Relaxed structures from a DFT study of these cases:
- the (201) surface of CoSi (P213)
- the (110) surface of CoSi (P213)
- the (301) surface of CoSi (P213)
- the (100) surface of CoSi (P213)
- the (310) surface of CoSi (P213)
- the (210) surface of CoSi (P213)

They can include metastable forms and reference structures, such as a clean host or a free molecule. Learned potentials proposed many of the starting structures, and made any amorphous part.

A slab (28 Co and 24 Si atoms), relaxed in rev-vdW-DF2 with the first 10 atoms held:
52
Lattice="4.4191 0 0 0 9.8815 0 0 0 26" pbc="T T F"
Si 2.905 1.044 11.123
Si 0.695 4.885 11.489
Si 3.724 7.228 11.744
Co 0.64 0.702 11.929
Co 3.779 3.094 12.086
Co 1.569 6.788 12.502
Co 2.85 9.18 12.659
Si 1.515 2.654 12.844
Si 2.905 4.997 13.099
Si 0.695 8.838 13.465
Co 0.777 8.791 6.223
Co 3.774 1.086 6.298
Si 1.576 0.92 6.748
Co 1.662 4.846 6.784
Co 2.837 7.15 6.892
Si 3.003 3.076 7.044
Si 0.647 6.872 7.398
Si 3.617 9.207 7.695
Co 0.64 2.697 7.999
Co 3.815 5.074 8.112
Co 1.584 8.733 8.597
Co 2.847 1.299 8.732
Si 1.513 4.626 8.932
Si 2.92 6.967 9.145
Si 0.703 0.918 9.466
Si 3.715 3.275 9.754
Co 0.631 6.621 9.963
Co 3.781 9.034 10.09
Co 1.569 2.832 10.525
Co 2.858 5.229 10.683
Si 1.51 8.586 10.869
Si 3.72 1.296 13.718
Co 0.649 4.653 13.905
Co 3.779 7.049 14.063
Co 1.572 0.847 14.498
Co 2.84 3.261 14.625
Si 1.506 6.606 14.834
Si 2.913 8.964 15.122
Si 0.71 2.915 15.443
Si 3.722 5.256 15.656
Co 0.638 8.583 15.856
Co 3.794 1.149 15.991
Co 1.606 4.808 16.476
Co 2.85 7.185 16.589
Si 1.407 0.674 16.893
Si 2.857 3.01 17.191
Si 0.794 6.805 17.544
Co 0.627 2.732 17.696
Co 3.872 5.036 17.804
Si 3.786 8.962 17.839
Co 1.565 8.796 18.29
Co 2.986 1.09 18.365

A slab (28 Co and 24 Si atoms, net moment 6.3 μB), relaxed in rev-vdW-DF2 with the first 10 atoms held:
52
Lattice="4.4191 0 0 0 9.8815 0 0 0 26" pbc="T T F"
Si 2.905 1.044 11.123
Si 0.695 4.885 11.489
Si 3.724 7.228 11.744
Co 0.64 0.702 11.929
Co 3.779 3.094 12.086
Co 1.569 6.788 12.502
Co 2.85 9.18 12.659
Si 1.515 2.654 12.844
Si 2.905 4.997 13.099
Si 0.695 8.838 13.465
Co 0.695 8.753 6.188
Co 3.764 1.08 6.302
Si 1.566 0.864 6.768
Co 1.672 4.871 6.768
Co 2.852 7.183 6.858
Si 2.99 3.06 7.061
Si 0.66 6.871 7.416
Si 3.631 9.221 7.734
Co 0.647 2.694 7.991
Co 3.815 5.069 8.082
Co 1.58 8.733 8.591
Co 2.84 1.302 8.737
Si 1.511 4.619 8.941
Si 2.918 6.962 9.139
Si 0.697 0.923 9.471
Si 3.716 3.275 9.749
Co 0.632 6.621 9.957
Co 3.782 9.033 10.098
Co 1.567 2.831 10.526
Co 2.862 5.228 10.684
Si 1.512 8.583 10.87
Si 3.721 1.298 13.718
Co 0.652 4.654 13.904
Co 3.777 7.05 14.062
Co 1.573 0.849 14.489
Co 2.841 3.261 14.631
Si 1.506 6.606 14.839
Si 2.906 8.959 15.116
Si 0.709 2.92 15.449
Si 3.72 5.263 15.647
Co 0.631 8.579 15.851
Co 3.79 1.148 15.996
Co 1.605 4.812 16.506
Co 2.857 7.187 16.597
Si 1.422 0.661 16.853
Si 2.87 3.01 17.172
Si 0.78 6.822 17.527
Co 0.643 2.698 17.73
Co 3.882 5.01 17.82
Si 3.776 9.018 17.82
Co 1.554 8.802 18.286
Co 2.905 1.129 18.4

A slab (26 Co and 26 Si atoms), relaxed in rev-vdW-DF2 with the first 16 atoms held:
52
Lattice="4.4191 0 0 0 9.8815 0 0 0 27" pbc="T T F"
Si 2.905 3.02 11.332
Co 3.779 8.034 11.356
Co 2.85 0.702 11.514
Si 3.724 5.618 11.587
Si 1.515 7.228 11.698
Co 0.64 2.263 11.772
Co 1.569 4.812 11.929
Si 0.695 9.826 11.953
Co 3.779 4.082 13.332
Si 2.905 8.949 13.308
Co 2.85 6.631 13.49
Si 3.724 1.665 13.563
Si 1.515 3.275 13.675
Co 0.64 8.192 13.748
Co 1.569 0.859 13.905
Si 0.695 5.873 13.93
Si 0.381 1.956 6.163
Co 1.789 6.822 6.29
Si 2.853 0.949 7.365
Co 3.758 6.049 7.508
Si 3.753 3.729 7.572
Co 2.889 8.576 7.645
Si 1.479 5.193 7.685
Co 0.638 0.342 7.849
Co 1.59 2.839 7.949
Si 0.667 7.91 7.861
Co 3.786 2.132 9.373
Si 2.892 6.972 9.367
Co 2.837 4.649 9.555
Si 3.725 9.567 9.61
Si 1.528 1.306 9.726
Co 0.639 6.205 9.815
Co 1.55 8.763 9.948
Si 0.691 3.903 9.971
Co 3.759 0.13 15.313
Si 2.901 4.99 15.291
Co 2.849 2.689 15.446
Si 3.738 7.587 15.536
Co 0.627 4.244 15.706
Si 1.515 9.208 15.651
Si 0.682 1.921 15.894
Co 1.576 6.761 15.889
Co 3.799 6.055 17.312
Si 2.875 0.983 17.4
Co 2.847 8.551 17.413
Co 0.678 0.317 17.617
Si 3.687 3.701 17.575
Si 1.543 5.164 17.69
Co 1.547 2.845 17.753
Si 0.644 7.944 17.896
Co 3.996 2.073 18.971
Si 2.59 6.937 19.099

A slab (26 Co and 26 Si atoms, net moment 4.5 μB), relaxed in rev-vdW-DF2 with the first 16 atoms held:
52
Lattice="4.4191 0 0 0 9.8815 0 0 0 27" pbc="T T F"
Si 2.905 3.02 11.332
Co 3.779 8.034 11.356
Co 2.85 0.702 11.514
Si 3.724 5.618 11.587
Si 1.515 7.228 11.698
Co 0.64 2.263 11.772
Co 1.569 4.812 11.929
Si 0.695 9.826 11.953
Co 3.779 4.082 13.332
Si 2.905 8.949 13.308
Co 2.85 6.631 13.49
Si 3.724 1.665 13.563
Si 1.515 3.275 13.675
Co 0.64 8.192 13.748
Co 1.569 0.859 13.905
Si 0.695 5.873 13.93
Si 0.387 1.957 6.15
Co 1.862 6.83 6.283
Si 2.857 0.957 7.369
Co 3.775 6.053 7.497
Si 3.753 3.718 7.564
Co 2.879 8.584 7.635
Si 1.479 5.161 7.681
Co 0.627 0.339 7.85
Si 0.661 7.912 7.876
Co 1.588 2.822 7.95
Co 3.787 2.131 9.379
Si 2.889 6.969 9.358
Co 2.838 4.649 9.55
Si 3.726 9.57 9.616
Si 1.527 1.305 9.728
Co 0.64 6.204 9.813
Si 0.691 3.902 9.97
Co 1.553 8.765 9.951
Co 3.762 0.128 15.311
Si 2.901 4.991 15.291
Co 2.85 2.689 15.448
Si 3.737 7.589 15.534
Si 1.516 9.205 15.645
Co 0.629 4.244 15.712
Si 0.68 1.924 15.903
Co 1.578 6.762 15.883
Co 3.798 6.071 17.311
Si 2.871 0.981 17.386
Co 2.837 8.554 17.412
Co 0.669 0.31 17.626
Si 3.688 3.732 17.58
Si 1.544 5.176 17.697
Co 1.565 2.84 17.765
Si 0.647 7.936 17.893
Co 4.071 2.064 18.979
Si 2.596 6.937 19.111

A slab (28 Co and 28 Si atoms), relaxed in rev-vdW-DF2 with the first 8 atoms held:
56
Lattice="4.4191 0 0 0 9.8815 0 0 0 26" pbc="T T F"
Si 2.905 3.02 11.929
Co 3.779 8.034 11.953
Co 2.85 0.702 12.111
Si 3.724 5.618 12.184
Si 1.515 7.228 12.296
Co 0.64 2.263 12.369
Co 1.569 4.812 12.526
Si 0.695 9.826 12.55
Si 2.852 4.966 5.976
Co 3.811 0.065 6.159
Si 3.82 7.597 6.234
Co 2.835 2.69 6.286
Si 1.568 9.225 6.263
Si 0.653 1.98 6.404
Co 0.605 4.294 6.494
Co 1.618 6.821 6.614
Si 2.881 1.05 7.946
Co 3.816 6.087 8.022
Si 3.717 3.622 8.207
Co 2.863 8.607 8.178
Si 1.54 5.252 8.325
Co 0.619 0.281 8.451
Co 1.542 2.823 8.575
Si 0.72 7.87 8.576
Co 3.772 2.119 9.974
Si 2.912 6.97 9.954
Co 2.855 4.65 10.128
Si 3.717 9.576 10.213
Si 1.513 1.305 10.312
Co 0.648 6.206 10.4
Si 0.702 3.895 10.562
Co 1.572 8.763 10.553
Co 3.781 4.083 13.926
Si 2.911 8.951 13.917
Co 2.858 6.64 14.08
Si 3.722 1.66 14.167
Si 1.507 3.27 14.267
Co 0.646 8.197 14.351
Co 1.563 0.845 14.506
Si 0.702 5.876 14.526
Co 3.752 0.142 15.905
Si 2.93 4.977 15.903
Co 2.829 2.684 16.028
Si 3.75 7.594 16.154
Co 0.654 4.239 16.302
Si 1.508 9.224 16.272
Si 0.672 1.915 16.534
Co 1.607 6.759 16.457
Co 3.828 6.025 17.865
Co 2.815 8.553 17.986
Si 2.863 0.984 18.075
Co 0.626 0.276 18.193
Si 3.777 3.621 18.216
Si 1.611 5.25 18.246
Co 1.602 2.9 18.32
Si 0.643 7.881 18.503

A slab (26 Co and 26 Si atoms), relaxed in rev-vdW-DF2 with the first 8 atoms held:
52
Lattice="4.4191 0 0 0 9.8815 0 0 0 26" pbc="T T F"
Si 2.905 3.02 11.747
Co 3.779 8.034 11.772
Co 2.85 0.702 11.929
Si 3.724 5.618 12.002
Si 1.515 7.228 12.114
Co 0.64 2.263 12.187
Co 1.569 4.812 12.344
Si 0.695 9.826 12.369
Si 3.727 7.367 6.049
Co 2.898 2.713 6.2
Si 1.233 9.216 6.215
Si 0.686 1.817 6.313
Co 0.641 4.153 6.375
Co 1.526 6.887 6.475
Si 2.959 1.035 7.674
Co 3.799 6.049 7.861
Co 2.871 8.645 7.894
Si 3.721 3.664 8.061
Si 1.577 5.245 8.082
Co 0.615 0.298 8.27
Co 1.576 2.784 8.4
Si 0.691 7.871 8.398
Co 3.786 2.126 9.805
Si 2.904 6.978 9.76
Co 2.841 4.658 9.953
Si 3.706 9.573 10.014
Si 1.526 1.296 10.14
Co 0.643 6.209 10.214
Si 0.701 3.9 10.379
Co 1.57 8.755 10.361
Si 2.911 8.946 13.737
Co 3.78 4.091 13.755
Co 2.853 6.637 13.902
Si 3.736 1.669 13.976
Si 1.496 3.273 14.102
Co 0.632 8.188 14.163
Co 1.576 0.838 14.31
Si 0.695 5.868 14.356
Co 3.785 0.18 15.716
Si 2.901 4.974 15.718
Co 2.825 2.666 15.846
Si 3.787 7.601 16.034
Si 1.512 9.182 16.055
Co 0.662 4.201 16.223
Co 1.589 6.797 16.255
Si 0.75 1.93 16.442
Co 3.736 5.959 17.641
Co 2.851 8.693 17.741
Si 2.896 1.148 17.803
Co 0.689 0.252 17.916
Si 3.442 3.63 17.901
Si 1.518 5.479 18.067

A slab (38 Co and 36 Si atoms), relaxed in rev-vdW-DF2 with the first 16 atoms held:
74
Lattice="4.4191 0 0 0 13.9746 0 0 0 26" pbc="T T F"
Si 2.905 0.518 11.037
Si 1.515 12.138 11.116
Co 2.85 8.79 11.407
Co 1.569 6.4 11.59
Co 3.779 2.684 11.701
Co 0.64 0.294 11.884
Si 3.724 10.92 12.175
Si 0.695 8.565 12.254
Si 2.905 4.711 12.434
Si 1.515 2.355 12.513
Co 2.85 12.982 12.805
Co 1.569 10.592 12.987
Co 3.779 6.876 13.099
Co 0.64 4.486 13.281
Si 3.724 1.138 13.572
Si 0.695 12.757 13.652
Co 1.465 3.605 6.208
Co 3.759 13.887 6.257
Co 0.75 11.676 6.472
Si 0.768 5.728 6.617
Si 3.741 8.183 6.592
Si 2.98 2.003 6.711
Si 1.56 13.743 6.744
Co 2.872 10.168 7.308
Co 1.579 7.73 7.385
Co 3.788 4.104 7.55
Co 0.609 1.716 7.731
Si 0.703 9.948 7.945
Si 3.61 12.314 7.872
Si 2.944 6.104 8.196
Si 1.524 3.76 8.37
Co 2.829 0.438 8.632
Co 1.59 11.958 8.841
Co 3.792 8.253 8.929
Co 0.65 5.887 9.118
Si 0.695 0.159 9.418
Si 3.702 2.54 9.376
Si 2.93 10.298 9.622
Si 1.526 7.955 9.705
Co 2.862 4.614 10.021
Co 1.561 2.202 10.196
Co 3.787 12.475 10.279
Co 0.632 10.072 10.488
Si 3.72 6.734 10.781
Si 0.701 4.371 10.864
Si 2.91 8.905 13.824
Si 1.511 6.542 13.907
Co 2.842 3.204 14.201
Co 1.577 0.8 14.41
Co 3.771 11.074 14.493
Co 0.652 8.661 14.667
Si 3.736 5.321 14.983
Si 0.72 2.978 15.067
Si 1.492 10.736 15.312
Si 2.904 13.117 15.27
Co 2.86 7.389 15.57
Co 3.8 1.318 15.848
Co 1.583 5.022 15.76
Co 0.62 12.838 16.057
Si 3.733 9.516 16.319
Si 0.734 7.172 16.493
Si 2.913 3.328 16.743
Si 1.401 0.962 16.816
Co 2.819 11.56 16.958
Co 1.579 9.172 17.138
Co 3.789 5.546 17.303
Co 0.662 3.108 17.38
Si 3.769 13.508 17.944
Si 0.77 11.273 17.977
Si 1.532 5.093 18.096
Si 2.977 7.548 18.071
Co 2.96 1.6 18.216
Co 1.549 13.364 18.431
Co 3.674 9.67 18.48

A slab (38 Co and 36 Si atoms), relaxed in rev-vdW-DF2 with the first 16 atoms held:
74
Lattice="4.4191 0 0 0 13.9746 0 0 0 26" pbc="T T F"
Si 2.905 0.518 11.037
Si 1.515 12.138 11.116
Co 2.85 8.79 11.407
Co 1.569 6.4 11.59
Co 3.779 2.684 11.701
Co 0.64 0.294 11.884
Si 3.724 10.92 12.175
Si 0.695 8.565 12.254
Si 2.905 4.711 12.434
Si 1.515 2.355 12.513
Co 2.85 12.982 12.805
Co 1.569 10.592 12.987
Co 3.779 6.876 13.099
Co 0.64 4.486 13.281
Si 3.724 1.138 13.572
Si 0.695 12.757 13.652
Co 1.475 3.612 6.195
Co 3.759 13.872 6.255
Co 0.709 11.646 6.445
Si 0.765 5.738 6.619
Si 3.744 8.187 6.594
Si 2.973 1.991 6.716
Si 1.555 13.712 6.763
Co 2.874 10.174 7.298
Co 1.583 7.736 7.391
Co 3.785 4.098 7.534
Co 0.61 1.716 7.721
Si 3.622 12.309 7.897
Si 0.706 9.943 7.953
Si 2.941 6.097 8.188
Si 1.523 3.759 8.375
Co 2.83 0.435 8.628
Co 1.583 11.964 8.837
Co 3.791 8.254 8.931
Co 0.649 5.887 9.115
Si 0.692 0.162 9.419
Si 3.703 2.539 9.371
Si 2.925 10.299 9.619
Si 1.525 7.954 9.708
Co 2.863 4.613 10.023
Co 1.563 2.198 10.195
Co 3.785 12.475 10.283
Co 0.63 10.073 10.488
Si 3.72 6.732 10.78
Si 0.701 4.371 10.864
Si 2.911 8.905 13.824
Si 1.511 6.543 13.908
Co 2.84 3.203 14.2
Co 1.575 0.801 14.405
Co 3.772 11.078 14.493
Co 0.653 8.663 14.666
Si 3.735 5.322 14.981
Si 0.716 2.977 15.069
Si 1.494 10.737 15.317
Si 2.901 13.114 15.269
Co 2.859 7.389 15.573
Co 1.581 5.022 15.757
Co 3.792 1.312 15.852
Co 0.621 12.841 16.06
Si 3.732 9.517 16.313
Si 0.731 7.179 16.5
Si 2.916 3.333 16.735
Si 1.412 0.967 16.791
Co 2.82 11.56 16.967
Co 1.576 9.178 17.155
Co 3.793 5.54 17.298
Co 0.665 3.103 17.391
Si 3.764 13.539 17.925
Si 0.764 11.285 17.972
Si 1.535 5.09 18.094
Si 2.974 7.538 18.069
Co 2.918 1.63 18.243
Co 1.549 13.379 18.433
Co 3.684 9.664 18.493

A slab (34 Co and 36 Si atoms), relaxed in rev-vdW-DF2 with the first 16 atoms held:
70
Lattice="4.4191 0 0 0 13.9746 0 0 0 26" pbc="T T F"
Si 2.905 0.518 10.743
Si 1.515 12.138 10.822
Co 2.85 8.79 11.114
Co 1.569 6.4 11.296
Co 3.779 2.684 11.407
Co 0.64 0.294 11.59
Si 3.724 10.92 11.881
Si 0.695 8.565 11.96
Si 2.905 4.711 12.141
Si 1.515 2.355 12.22
Co 2.85 12.982 12.511
Co 1.569 10.592 12.693
Co 3.779 6.876 12.805
Co 0.64 4.486 12.987
Si 3.724 1.138 13.279
Si 0.695 12.757 13.358
Co 0.621 11.601 6.196
Si 3.706 8.234 6.289
Si 0.515 5.888 6.372
Si 2.928 2.086 6.647
Si 1.354 13.634 6.567
Co 2.874 10.185 7.033
Co 1.563 7.761 7.11
Co 3.839 4.106 7.288
Co 0.684 1.706 7.395
Si 3.58 12.333 7.592
Si 0.702 9.935 7.69
Si 1.584 3.791 7.904
Si 2.882 6.095 7.926
Co 2.846 0.419 8.284
Co 1.564 11.983 8.546
Co 3.777 8.243 8.647
Co 0.642 5.902 8.83
Si 0.684 0.171 9.126
Si 3.762 2.539 9.092
Si 2.926 10.303 9.332
Si 1.518 7.959 9.424
Co 2.86 4.595 9.724
Co 1.597 2.19 9.892
Co 3.778 12.477 10.006
Co 0.634 10.076 10.193
Si 0.713 4.361 10.546
Si 3.717 6.727 10.494
Si 1.508 6.548 13.607
Si 2.923 8.915 13.555
Co 2.843 3.2 13.907
Co 1.568 0.799 14.095
Co 3.806 11.086 14.209
Co 0.651 8.681 14.377
Si 3.727 5.316 14.677
Si 0.716 2.973 14.77
Si 1.553 10.737 15.009
Si 2.893 13.104 14.975
Co 2.852 7.374 15.27
Co 1.568 5.032 15.454
Co 3.773 1.293 15.555
Co 0.636 12.857 15.817
Si 0.673 7.18 16.175
Si 3.793 9.485 16.198
Si 2.912 3.341 16.411
Si 1.371 0.943 16.508
Co 2.893 11.57 16.705
Co 1.629 9.17 16.812
Co 3.772 5.515 16.991
Co 0.665 3.09 17.068
Si 0.719 11.19 17.454
Si 3.564 13.617 17.534
Si 2.724 7.388 17.729
Si 1.496 5.042 17.812
Co 2.83 1.674 17.905

A slab (34 Co and 36 Si atoms, net moment 2.5 μB), relaxed in rev-vdW-DF2 with the first 16 atoms held:
70
Lattice="4.4191 0 0 0 13.9746 0 0 0 26" pbc="T T F"
Si 2.905 0.518 10.743
Si 1.515 12.138 10.822
Co 2.85 8.79 11.114
Co 1.569 6.4 11.296
Co 3.779 2.684 11.407
Co 0.64 0.294 11.59
Si 3.724 10.92 11.881
Si 0.695 8.565 11.96
Si 2.905 4.711 12.141
Si 1.515 2.355 12.22
Co 2.85 12.982 12.511
Co 1.569 10.592 12.693
Co 3.779 6.876 12.805
Co 0.64 4.486 12.987
Si 3.724 1.138 13.279
Si 0.695 12.757 13.358
Co 0.632 11.586 6.177
Si 3.705 8.24 6.286
Si 0.513 5.893 6.371
Si 2.928 2.086 6.647
Si 1.348 13.634 6.555
Co 2.862 10.193 7.022
Co 1.563 7.765 7.114
Co 3.839 4.107 7.289
Co 0.683 1.709 7.394
Si 3.595 12.324 7.602
Si 0.694 9.935 7.695
Si 1.583 3.791 7.903
Si 2.88 6.096 7.925
Co 2.846 0.412 8.275
Co 1.563 11.984 8.55
Co 3.773 8.248 8.645
Co 0.639 5.904 8.831
Si 0.686 0.17 9.121
Si 3.763 2.537 9.092
Si 2.921 10.304 9.331
Si 1.515 7.96 9.425
Co 2.86 4.595 9.723
Co 1.598 2.189 9.891
Co 3.779 12.478 10.008
Co 0.631 10.075 10.195
Si 0.713 4.36 10.545
Si 3.716 6.728 10.493
Si 1.507 6.548 13.607
Si 2.923 8.916 13.555
Co 2.84 3.2 13.906
Co 1.569 0.798 14.093
Co 3.807 11.087 14.209
Co 0.65 8.681 14.378
Si 3.724 5.316 14.676
Si 0.711 2.972 14.77
Si 1.553 10.739 15.009
Si 2.895 13.106 14.98
Co 2.849 7.372 15.27
Co 1.564 5.028 15.456
Co 3.772 1.291 15.551
Co 0.637 12.864 15.825
Si 0.671 7.18 16.176
Si 3.792 9.485 16.198
Si 2.904 3.341 16.407
Si 1.386 0.952 16.499
Co 2.893 11.567 16.707
Co 1.629 9.169 16.812
Co 3.772 5.511 16.987
Co 0.653 3.083 17.079
Si 0.719 11.19 17.454
Si 3.558 13.617 17.546
Si 2.722 7.383 17.73
Si 1.495 5.036 17.815
Co 2.841 1.69 17.925

A slab (36 Co and 40 Si atoms), relaxed in rev-vdW-DF2 with the first 16 atoms held:
76
Lattice="4.4191 0 0 0 13.9746 0 0 0 26" pbc="T T F"
Co 3.779 12.466 11.116
Co 0.64 10.076 11.298
Si 3.724 6.728 11.59
Si 0.695 4.373 11.669
Si 2.905 0.518 11.849
Si 1.515 12.138 11.928
Co 2.85 8.79 12.22
Co 1.569 6.4 12.402
Co 3.779 2.684 12.513
Co 0.64 0.294 12.696
Si 3.724 10.92 12.987
Si 0.695 8.565 13.066
Si 2.905 4.711 13.247
Si 1.515 2.355 13.325
Co 2.85 12.982 13.617
Co 1.569 10.592 13.8
Si 3.688 4.01 6.037
Si 0.504 1.691 6.086
Si 1.034 9.421 6.322
Si 2.908 11.873 6.384
Co 1.534 3.574 6.827
Co 2.831 5.947 6.797
Co 3.82 13.902 7.011
Co 0.658 11.523 7.143
Si 0.636 5.802 7.324
Si 3.679 7.994 7.302
Si 2.867 1.912 7.644
Si 1.57 13.59 7.617
Co 2.867 10.148 7.942
Co 1.522 7.791 8.199
Co 3.763 4.053 8.381
Co 0.633 1.719 8.548
Si 0.7 9.945 8.833
Si 3.754 12.322 8.815
Si 1.503 3.786 9.132
Si 2.893 6.113 9.064
Co 2.853 0.406 9.441
Co 1.605 11.964 9.611
Co 3.778 8.266 9.708
Co 0.623 5.888 9.91
Si 3.709 2.539 10.208
Si 0.709 0.171 10.259
Si 2.912 10.277 10.426
Si 1.516 7.949 10.513
Co 2.842 4.605 10.836
Co 1.568 2.208 11.012
Co 3.777 6.876 13.903
Co 0.632 4.479 14.079
Si 3.725 1.134 14.402
Si 0.702 12.781 14.489
Si 1.499 6.545 14.707
Si 2.918 8.913 14.657
Co 2.832 3.196 15.005
Co 1.568 0.818 15.207
Co 3.814 11.094 15.304
Co 0.643 8.678 15.474
Si 3.712 5.298 15.783
Si 0.683 2.971 15.851
Si 1.544 10.736 16.1
Si 2.909 13.113 16.082
Co 2.842 7.365 16.367
Co 1.553 5.031 16.534
Co 3.73 1.293 16.716
Co 0.657 12.911 16.973
Si 0.657 7.171 17.271
Si 3.779 9.469 17.298
Si 1.468 1.09 17.613
Si 2.845 3.282 17.591
Co 2.867 11.535 17.772
Co 1.609 9.156 17.904
Co 0.621 3.137 18.117
Co 3.742 5.51 18.088
Si 0.698 11.185 18.531
Si 3.243 13.638 18.593
Si 2.712 7.392 18.829
Si 1.477 5.074 18.878

A slab (36 Co and 36 Si atoms), relaxed in rev-vdW-DF2 with the first 16 atoms held:
72
Lattice="4.4191 0 0 0 13.9746 0 0 0 26" pbc="T T F"
Co 3.779 12.466 10.857
Co 0.64 10.076 11.039
Si 3.724 6.728 11.331
Si 0.695 4.373 11.41
Si 2.905 0.518 11.59
Si 1.515 12.138 11.669
Co 2.85 8.79 11.96
Co 1.569 6.4 12.143
Co 3.779 2.684 12.254
Co 0.64 0.294 12.437
Si 3.724 10.92 12.728
Si 0.695 8.565 12.807
Si 2.905 4.711 12.987
Si 1.515 2.355 13.066
Co 2.85 12.982 13.358
Co 1.569 10.592 13.54
Si 0.981 9.439 6.082
Si 2.877 11.895 6.166
Co 2.831 5.875 6.606
Co 1.628 3.691 6.746
Co 3.766 13.849 6.836
Co 0.653 11.537 6.894
Si 0.624 5.822 7.089
Si 3.677 7.978 7.06
Si 2.971 1.945 7.287
Si 1.54 13.689 7.312
Co 2.864 10.139 7.692
Co 1.524 7.803 7.949
Co 3.792 4.064 8.028
Co 0.639 1.711 8.262
Si 0.694 9.958 8.58
Si 3.735 12.332 8.562
Si 2.887 6.109 8.831
Si 1.496 3.755 8.928
Co 2.846 0.427 9.198
Co 1.601 11.973 9.358
Co 3.773 8.263 9.451
Co 0.631 5.88 9.651
Si 3.708 2.529 9.914
Si 0.702 0.175 9.987
Si 2.91 10.282 10.166
Si 1.512 7.954 10.26
Co 2.857 4.598 10.569
Co 1.566 2.206 10.749
Co 3.775 6.877 13.648
Co 0.648 4.486 13.827
Si 3.722 1.13 14.137
Si 0.7 12.776 14.231
Si 2.912 8.908 14.409
Si 1.498 6.555 14.483
Co 2.84 3.203 14.746
Co 1.563 0.82 14.946
Co 3.811 11.085 15.039
Co 0.637 8.656 15.199
Si 3.705 5.329 15.469
Si 0.678 2.974 15.566
Si 1.526 10.726 15.835
Si 2.903 13.1 15.817
Co 2.849 7.372 16.135
Co 3.734 1.281 16.448
Co 1.583 5.019 16.369
Co 0.654 12.919 16.705
Si 0.762 7.138 17.11
Si 3.749 9.368 17.085
Si 1.467 1.105 17.337
Si 2.834 3.261 17.308
Co 2.863 11.522 17.503
Co 1.557 9.209 17.561
Co 3.839 5.392 17.651
Co 0.622 3.209 17.79
Si 0.667 11.162 18.231
Si 3.19 13.619 18.315

A slab (40 Co and 36 Si atoms), relaxed in rev-vdW-DF2 with the first 16 atoms held:
76
Lattice="4.4191 0 0 0 13.9746 0 0 0 27" pbc="T T F"
Si 2.905 10.301 11.219
Si 1.515 7.945 11.298
Co 2.85 4.597 11.59
Co 1.569 2.207 11.772
Co 3.779 12.466 11.884
Co 0.64 10.076 12.066
Si 0.695 4.373 12.436
Si 3.724 6.728 12.358
Si 2.905 0.518 12.617
Si 1.515 12.138 12.696
Co 2.85 8.79 12.987
Co 1.569 6.4 13.17
Co 3.779 2.684 13.281
Co 0.64 0.294 13.463
Si 0.695 8.565 13.834
Si 3.724 10.92 13.755
Co 2.832 1.767 6.228
Co 3.758 9.66 6.43
Co 1.644 13.52 6.379
Co 0.722 7.442 6.624
Si 0.619 1.68 6.711
Si 3.68 3.891 6.761
Si 1.555 9.509 6.943
Si 2.964 11.741 6.904
Co 2.886 5.95 7.457
Co 1.53 3.6 7.619
Co 3.801 13.87 7.64
Co 0.631 11.498 7.883
Si 0.708 5.743 8.128
Si 3.624 8.102 8.072
Si 2.898 1.926 8.461
Si 1.494 13.542 8.559
Co 2.839 10.212 8.812
Co 1.588 7.765 9.015
Co 3.784 4.062 9.119
Co 0.63 1.689 9.292
Si 3.707 12.316 9.541
Si 0.695 9.946 9.596
Si 2.926 6.104 9.792
Si 1.513 3.767 9.904
Co 2.857 0.405 10.199
Co 1.565 11.983 10.373
Co 3.787 8.284 10.46
Co 0.627 5.884 10.673
Si 0.695 0.176 11.05
Si 3.726 2.54 10.972
Si 2.905 4.715 14.004
Si 1.516 2.351 14.081
Co 2.836 12.982 14.381
Co 1.577 10.582 14.594
Co 3.774 6.883 14.68
Co 0.647 4.486 14.854
Si 3.723 1.124 15.149
Si 0.716 12.762 15.261
Si 1.497 6.55 15.512
Si 2.905 8.92 15.458
Co 2.839 3.202 15.762
Co 1.574 0.829 15.934
Co 3.798 11.101 16.038
Co 0.629 8.653 16.242
Si 3.704 5.324 16.494
Si 0.688 2.965 16.592
Si 2.917 13.122 16.926
Si 1.414 10.763 16.982
Co 2.84 7.367 17.171
Co 3.74 1.29 17.434
Co 1.591 4.995 17.413
Co 0.677 12.916 17.596
Si 3.764 9.356 18.11
Si 0.755 7.124 18.15
Si 1.471 1 18.293
Si 2.828 3.211 18.342
Co 2.932 11.423 18.43
Co 1.548 9.206 18.624
Co 3.853 5.346 18.674
Co 0.622 3.124 18.825

A slab (36 Co and 38 Si atoms), relaxed in rev-vdW-DF2 with the first 16 atoms held:
74
Lattice="4.4191 0 0 0 13.9746 0 0 0 26" pbc="T T F"
Co 1.569 13.387 11.037
Si 1.515 1.837 11.15
Co 2.85 5.185 11.442
Si 2.905 7.506 11.59
Si 0.695 4.373 11.77
Co 0.64 6.694 11.918
Si 3.724 10.041 12.21
Co 3.779 12.466 12.323
Co 1.569 9.195 12.434
Si 1.515 11.619 12.548
Co 2.85 0.993 12.839
Si 2.905 3.313 12.987
Si 0.695 0.18 13.168
Co 0.64 2.501 13.316
Si 3.724 5.849 13.607
Co 3.779 8.274 13.721
Si 2.819 10.219 6.03
Si 0.632 7.249 6.271
Co 0.561 9.479 6.436
Si 3.782 12.845 6.605
Si 1.552 0.466 6.856
Co 3.792 1.201 6.864
Co 1.579 12.01 6.864
Co 2.861 3.761 7.341
Si 2.865 6.033 7.333
Si 0.67 3.031 7.369
Co 0.624 5.373 7.665
Si 3.734 8.657 8.066
Co 3.809 11.094 8.176
Co 1.636 7.785 8.268
Si 1.549 10.231 8.352
Co 2.852 13.568 8.676
Si 2.874 1.922 8.777
Si 0.71 12.787 8.954
Co 0.623 1.101 9.158
Si 3.723 4.429 9.375
Co 3.799 6.873 9.53
Co 1.523 3.61 9.627
Si 1.522 6.001 9.737
Co 2.861 9.377 10.075
Si 2.909 11.702 10.202
Si 0.704 8.565 10.381
Co 0.651 10.879 10.528
Si 3.717 0.267 10.818
Co 3.77 2.697 10.921
Co 1.56 4.989 13.837
Si 1.507 7.419 13.94
Co 2.86 10.782 14.229
Si 2.914 13.096 14.377
Si 0.7 9.959 14.556
Co 0.652 12.283 14.683
Si 3.732 1.685 15.02
Co 3.732 4.076 15.131
Co 1.589 0.813 15.227
Si 1.513 3.256 15.382
Co 2.833 6.585 15.6
Si 2.92 8.874 15.804
Si 0.665 5.764 15.98
Co 0.642 8.093 16.081
Si 3.758 11.43 16.406
Co 3.846 13.876 16.489
Co 1.599 10.566 16.582
Si 1.525 13.003 16.692
Co 2.834 2.313 17.092
Si 0.656 1.653 17.424
Co 0.652 3.925 17.416
Si 2.88 4.654 17.389
Co 1.583 6.485 17.893
Si 3.762 7.22 17.901
Co 3.789 9.651 17.893
Si 1.573 8.816 18.152
Co 2.771 12.182 18.321
Si 2.842 0.437 18.486
Si 0.61 11.441 18.728
